Relaxed surfaces of MgPt3O6 (Cmmm)

Miller indices refer to the conventional cell with roughly a = 7.1 Å, b = 9.9 Å, c = 3.2 Å. A slab's termination, or an adsorbate's site, needn't be the most stable one. Unless it was free, the lattice is the bulk crystal's, which may come from another functional.

A (021) slab (3 Mg, 18 O and 9 Pt atoms), relaxed in r2SCAN:
30
Lattice="6.8767 0 0 -3.217 6.0778 0 0 0 21.0456" pbc="T T F"
O 1.641 1.386 7.134
O 3.202 3.979 7.134
O 0.232 4.001 7.374
Pt 3.327 2.137 7.764
Pt 0.049 2.08 7.904
Pt 1.844 5.061 7.904
Mg -1.556 5.077 7.952
O 6.722 0.093 8.429
O 3.492 0.269 8.498
O 5.055 2.866 8.498
O 0.121 2.276 9.927
O 1.705 4.906 9.927
O -1.383 4.974 10.013
Mg 0 0 10.523
Pt 3.438 0 10.523
Pt -1.608 3.039 10.523
Pt 1.83 3.039 10.523
O 5.043 1.104 11.033
O 1.955 1.172 11.119
O 3.539 3.802 11.119
O -1.396 3.212 12.548
O 0.168 5.809 12.548
O -3.062 5.985 12.617
Pt 1.816 1.016 13.141
Mg 5.215 1 13.093
Pt 3.611 3.997 13.141
Pt 0.333 3.94 13.281
O 3.428 2.077 13.671
O 0.457 2.099 13.912
O 2.019 4.692 13.912

A (021) slab with H2O added as an adsorbate (2 H, 3 Mg, 19 O and 9 Pt atoms), relaxed in r2SCAN with the first 17 atoms held:
33
Lattice="6.8767 0 0 -3.217 6.0778 0 0 0 21.0456" pbc="T T F"
O 1.641 1.386 5.884
O 3.202 3.979 5.884
O 0.232 4.001 6.124
Pt 3.327 2.137 6.514
Pt 0.049 2.08 6.654
Mg -1.556 5.077 6.702
Pt 1.844 5.061 6.654
O 6.722 0.093 7.179
O 3.492 0.269 7.248
O 5.055 2.866 7.248
O 0.121 2.276 8.677
O 1.705 4.906 8.677
O -1.383 4.974 8.763
Mg 0 0 9.273
Pt 3.438 0 9.273
Pt -1.608 3.039 9.273
Pt 1.83 3.039 9.273
O 5.056 1.099 9.785
O 1.945 1.183 9.948
O 3.537 3.791 9.865
O -1.385 3.209 11.279
O 0.224 5.766 11.294
O -3.022 5.905 11.386
Mg 5.341 1.078 11.825
Pt 1.882 0.882 11.927
Pt 3.624 3.936 11.909
Pt 0.349 3.89 12
O 3.493 2.003 12.466
O 0.395 2.033 12.667
O 2.027 4.593 12.693
O 1.843 0.619 13.999
H 1.11 1.312 14.013
H 2.651 1.134 14.19

A (021) slab with H2O added as an adsorbate (2 H, 3 Mg, 19 O and 9 Pt atoms), relaxed in r2SCAN with the first 17 atoms held:
33
Lattice="6.8767 0 0 -3.217 6.0778 0 0 0 21.0456" pbc="T T F"
O 1.641 1.386 5.884
O 3.202 3.979 5.884
O 0.232 4.001 6.124
Pt 3.327 2.137 6.514
Pt 0.049 2.08 6.654
Mg -1.556 5.077 6.702
Pt 1.844 5.061 6.654
O 6.722 0.093 7.179
O 3.492 0.269 7.248
O 5.055 2.866 7.248
O 0.121 2.276 8.677
O 1.705 4.906 8.677
O -1.383 4.974 8.763
Mg 0 0 9.273
Pt 3.438 0 9.273
Pt -1.608 3.039 9.273
Pt 1.83 3.039 9.273
O 5.039 1.107 9.802
O 1.95 1.168 9.859
O 3.539 3.808 9.859
O -1.391 3.216 11.295
O 0.168 5.807 11.296
O -3.055 5.981 11.373
Pt 1.83 1.015 11.877
Mg 5.2 1.008 11.929
Pt 3.62 3.988 11.878
Pt 0.334 3.943 12.024
O 3.41 2.089 12.389
O 0.503 2.121 12.67
O 2.023 4.646 12.669
O 5.438 0.869 14.039
H -0.554 1.25 14.134
H 2.316 5.99 14.146

A (021) slab with NH3 added as an adsorbate (3 H, 3 Mg, 1 N, 18 O and 9 Pt atoms), relaxed in r2SCAN with the first 17 atoms held:
34
Lattice="6.8767 0 0 -3.217 6.0778 0 0 0 21.0456" pbc="T T F"
O 1.641 1.386 5.884
O 3.202 3.979 5.884
O 0.232 4.001 6.124
Pt 3.327 2.137 6.514
Pt 0.049 2.08 6.654
Mg -1.556 5.077 6.702
Pt 1.844 5.061 6.654
O 6.722 0.093 7.179
O 3.492 0.269 7.248
O 5.055 2.866 7.248
O 0.121 2.276 8.677
O 1.705 4.906 8.677
O -1.383 4.974 8.763
Mg 0 0 9.273
Pt 3.438 0 9.273
Pt -1.608 3.039 9.273
Pt 1.83 3.039 9.273
O 5.055 1.095 9.786
O 1.965 1.179 9.859
O 3.516 3.799 9.958
O -1.3 3.195 11.297
O 0.186 5.81 11.278
O -2.943 6.008 11.4
Mg 5.208 0.825 11.819
Pt 1.912 1.062 11.919
Pt 0.432 3.968 12.015
Pt 3.803 4.023 11.95
O 3.556 2.064 12.482
O 0.604 2.167 12.735
O 2.084 4.809 12.677
N 4.33 4.255 13.902
H -1.553 4.472 13.982
H 4.119 3.358 14.336
H 3.741 4.98 14.301

A (021) slab (3 Mg, 18 O and 9 Pt atoms), relaxed in HSE06+D4 with the first 17 atoms held:
30
Lattice="6.8767 0 0 -3.217 6.0778 0 0 0 21.0456" pbc="T T F"
O 1.641 1.386 5.884
O 3.202 3.979 5.884
O 0.232 4.001 6.124
Pt 3.327 2.137 6.514
Pt 0.049 2.08 6.654
Mg -1.556 5.077 6.702
Pt 1.844 5.061 6.654
O 6.722 0.093 7.179
O 3.492 0.269 7.248
O 5.055 2.866 7.248
O 0.121 2.276 8.677
O 1.705 4.906 8.677
O -1.383 4.974 8.763
Mg 0 0 9.273
Pt 3.438 0 9.273
Pt -1.608 3.039 9.273
Pt 1.83 3.039 9.273
O 5.031 1.111 9.759
O 1.974 1.176 9.864
O 3.544 3.783 9.864
O -1.394 3.217 11.264
O 0.164 5.805 11.264
O -3.034 5.968 11.335
Pt 1.826 1.008 11.826
Mg 5.222 0.996 11.799
Pt 3.623 3.992 11.826
Pt 0.343 3.934 11.962
O 3.424 2.079 12.327
O 0.48 2.083 12.572
O 2.044 4.68 12.572

A (021) slab with H2O added as an adsorbate (2 H, 3 Mg, 19 O and 9 Pt atoms), relaxed in HSE06+D4 with the first 17 atoms held:
33
Lattice="6.8767 0 0 -3.217 6.0778 0 0 0 21.0456" pbc="T T F"
O 1.641 1.386 5.884
O 3.202 3.979 5.884
O 0.232 4.001 6.124
Pt 3.327 2.137 6.514
Pt 0.049 2.08 6.654
Mg -1.556 5.077 6.702
Pt 1.844 5.061 6.654
O 6.722 0.093 7.179
O 3.492 0.269 7.248
O 5.055 2.866 7.248
O 0.121 2.276 8.677
O 1.705 4.906 8.677
O -1.383 4.974 8.763
Mg 0 0 9.273
Pt 3.438 0 9.273
Pt -1.608 3.039 9.273
Pt 1.83 3.039 9.273
O 5.04 1.108 9.766
O 1.964 1.186 9.92
O 3.542 3.77 9.869
O -1.389 3.213 11.252
O 0.204 5.766 11.262
O -2.991 5.891 11.345
Mg 5.35 1.081 11.785
Pt 3.63 3.939 11.84
Pt 1.886 0.882 11.869
Pt 0.349 3.892 11.945
O 3.47 2.015 12.38
O 0.406 2.021 12.574
O 2.052 4.598 12.605
O 1.823 0.627 13.913
H 1.089 1.321 13.901
H 2.626 1.129 14.135

A (021) slab with NH3 added as an adsorbate (3 H, 3 Mg, 1 N, 18 O and 9 Pt atoms), relaxed in HSE06+D4 with the first 17 atoms held:
34
Lattice="6.8767 0 0 -3.217 6.0778 0 0 0 21.0456" pbc="T T F"
O 1.641 1.386 5.884
O 3.202 3.979 5.884
O 0.232 4.001 6.124
Pt 3.327 2.137 6.514
Pt 0.049 2.08 6.654
Mg -1.556 5.077 6.702
Pt 1.844 5.061 6.654
O 6.722 0.093 7.179
O 3.492 0.269 7.248
O 5.055 2.866 7.248
O 0.121 2.276 8.677
O 1.705 4.906 8.677
O -1.383 4.974 8.763
Mg 0 0 9.273
Pt 3.438 0 9.273
Pt -1.608 3.039 9.273
Pt 1.83 3.039 9.273
O 5.042 1.103 9.763
O 1.986 1.184 9.866
O 3.524 3.783 9.926
O 0.182 5.811 11.25
O -1.309 3.21 11.261
O -2.917 5.988 11.364
Mg 5.211 0.813 11.776
Pt 1.913 1.056 11.845
Pt 3.803 4.017 11.891
Pt 0.428 3.966 11.954
O 3.542 2.075 12.384
O 0.614 2.144 12.639
O 2.1 4.803 12.578
N 4.3 4.227 13.834
H -1.59 4.458 13.937
H 4.102 3.32 14.248
H 3.688 4.929 14.236
